Relaxed crystal structures

Pd5Cd2In2 (I4/mmm), relaxed in r2SCAN:
{"group": "I4/mmm", "cell": {"a": 3.31, "c": 27.787}, "sites": [["Pd", "2a", 0, 0, 0], ["Cd", "4e", 0, 0, 0.4443], ["Pd", "4e", 0, 0, 0.1127], ["In", "4e", 0, 0, 0.3296], ["Pd", "4e", 0, 0, 0.2206]]}

Pd5Zn2In2 (P-3m1), relaxed in r2SCAN:
{"group": "P-3m1", "cell": {"a": 4.423, "c": 8.347}, "sites": [["Pd", "1a", 0, 0, 0], ["In", "2d", "1/3", "2/3", 0.1168], ["Pd", "2d", "1/3", "2/3", 0.7715], ["Zn", "2c", 0, 0, 0.3452], ["Pd", "2d", "1/3", "2/3", 0.4329]]}

Pd5Zn2In2 (P4/mmm), relaxed in r2SCAN:
{"group": "P4/mmm", "cell": {"a": 8.766, "c": 3.658}, "sites": [["Pd", "1a", 0, 0, 0], ["In", "4l", 0.3245, 0, 0], ["Zn", "4j", 0.3411, 0.3411, 0], ["Pd", "4k", 0.1763, 0.1763, 0.5], ["Pd", "4o", 0.175, 0.5, 0.5], ["Pd", "1d", 0.5, 0.5, 0.5]]}

Pd5Cu2In2 (P4/mmm), relaxed in r2SCAN:
{"group": "P4/mmm", "cell": {"a": 8.702, "c": 3.621}, "sites": [["Pd", "1a", 0, 0, 0], ["In", "4l", 0.3263, 0, 0], ["Cu", "4j", 0.3443, 0.3443, 0], ["Pd", "4k", 0.1763, 0.1763, 0.5], ["Pd", "4o", 0.1759, 0.5, 0.5], ["Pd", "1d", 0.5, 0.5, 0.5]]}

Li2Pd5In2 (P4/mmm), relaxed in r2SCAN:
{"group": "P4/mmm", "cell": {"a": 8.763, "c": 3.643}, "sites": [["Pd", "1a", 0, 0, 0], ["In", "4l", 0.325, 0, 0], ["Li", "4j", 0.3419, 0.3419, 0], ["Pd", "4k", 0.1736, 0.1736, 0.5], ["Pd", "4o", 0.1722, 0.5, 0.5], ["Pd", "1d", 0.5, 0.5, 0.5]]}

Pd5Cu2In2 (P42/mnm), relaxed in r2SCAN:
{"group": "P4_2/mnm", "cell": {"a": 8.444, "c": 3.839}, "sites": [["Pd", "2a", 0, 0, 0], ["In", "4f", 0.3296, 0.3296, 0], ["Cu", "4g", 0.3361, 0.6639, 0], ["Pd", "8i", 0.3301, 0.9989, 0]]}

Pd5Cu2In2 (Cmcm), relaxed in r2SCAN:
{"group": "Cmcm", "cell": {"a": 4.107, "b": 32.482, "c": 4.097}, "sites": [["In", "4c", 0, 0.3057, 0.25], ["Cu", "4c", 0, 0.1942, 0.25], ["Cu", "4c", 0, 0.4174, 0.25], ["In", "4c", 0, 0.0831, 0.25], ["Pd", "4c", 0, 0.7501, 0.25], ["Pd", "4c", 0, 0.8612, 0.25], ["Pd", "4c", 0, 0.6388, 0.25], ["Pd", "4c", 0, 0.9706, 0.25], ["Pd", "4c", 0, 0.5293, 0.25]]}

Pd5Au2In2 (Cmcm), relaxed in r2SCAN:
{"group": "Cmcm", "cell": {"a": 4.202, "b": 33.566, "c": 4.203}, "sites": [["In", "4c", 0, 0.3062, 0.25], ["Au", "4c", 0, 0.1937, 0.25], ["Au", "4c", 0, 0.4184, 0.25], ["In", "4c", 0, 0.0811, 0.25], ["Pd", "4c", 0, 0.7501, 0.25], ["Pd", "4c", 0, 0.8624, 0.25], ["Pd", "4c", 0, 0.6378, 0.25], ["Pd", "4c", 0, 0.9728, 0.25], ["Pd", "4c", 0, 0.527, 0.25]]}

Pd5Cu2In2 (Cmmm), relaxed in r2SCAN:
{"group": "Cmmm", "cell": {"a": 4.08, "b": 32.957, "c": 4.068}, "sites": [["Pd", "2b", 0.5, 0, 0], ["Pd", "2d", 0, 0, 0.5], ["In", "4i", 0, 0.0558, 0], ["In", "4i", 0, 0.1675, 0], ["Cu", "4j", 0, 0.4442, 0.5], ["Cu", "4j", 0, 0.3331, 0.5], ["Pd", "4j", 0, 0.1113, 0.5], ["Pd", "4i", 0, 0.3885, 0], ["Pd", "4j", 0, 0.2209, 0.5], ["Pd", "4i", 0, 0.2792, 0]]}
